Relaxed crystal structures

BiP (Cmc21), relaxed in r2SCAN:
{"group": "Cmc2_1", "cell": {"a": 4.019, "b": 11.874, "c": 4.64}, "sites": [["Bi", "4a", 0, 0.3651, 0.052], ["P", "4a", 0, 0.1458, 0.9379]]}

BiP (Cmc21), relaxed in LDA:
{"group": "Cmc2_1", "cell": {"a": 4.002, "b": 11.352, "c": 4.317}, "sites": [["Bi", "4a", 0, 0.3676, 0.04], ["P", "4a", 0, 0.1358, 0.9598]]}

BiP (P63mc), relaxed in r2SCAN:
{"group": "P6_3mc", "cell": {"a": 3.963, "c": 8.305}, "sites": [["Bi", "2a", 0, 0, 0], ["P", "2b", "1/3", "2/3", 0.1731]]}

PbP (R3m), relaxed in r2SCAN:
{"group": "R3m", "cell": {"a": 4.103, "c": 23.75}, "sites": [["Pb", "3a", 0, 0, 0], ["Pb", "3a", 0, 0, 0.1297], ["P", "3a", 0, 0, 0.8462], ["P", "3a", 0, 0, 0.616]]}

PbP (R3m), relaxed in r2SCAN:
{"group": "R3m", "cell": {"a": 4.185, "c": 23.659}, "sites": [["P", "3a", 0, 0, 0], ["P", "3a", 0, 0, 0.0919], ["Pb", "3a", 0, 0, 0.8129], ["Pb", "3a", 0, 0, 0.6123]]}

PbP (P-6m2), relaxed in r2SCAN:
{"group": "P-6m2", "cell": {"a": 4.131, "c": 9.156}, "sites": [["P", "2g", 0, 0, 0.119], ["Pb", "2h", "1/3", "2/3", 0.2619]]}

PbP (P-3m1), relaxed in LDA:
{"group": "P-3m1", "cell": {"a": 4.202, "c": 7.132}, "sites": [["P", "2c", 0, 0, 0.1503], ["Pb", "2d", "1/3", "2/3", 0.3222]]}
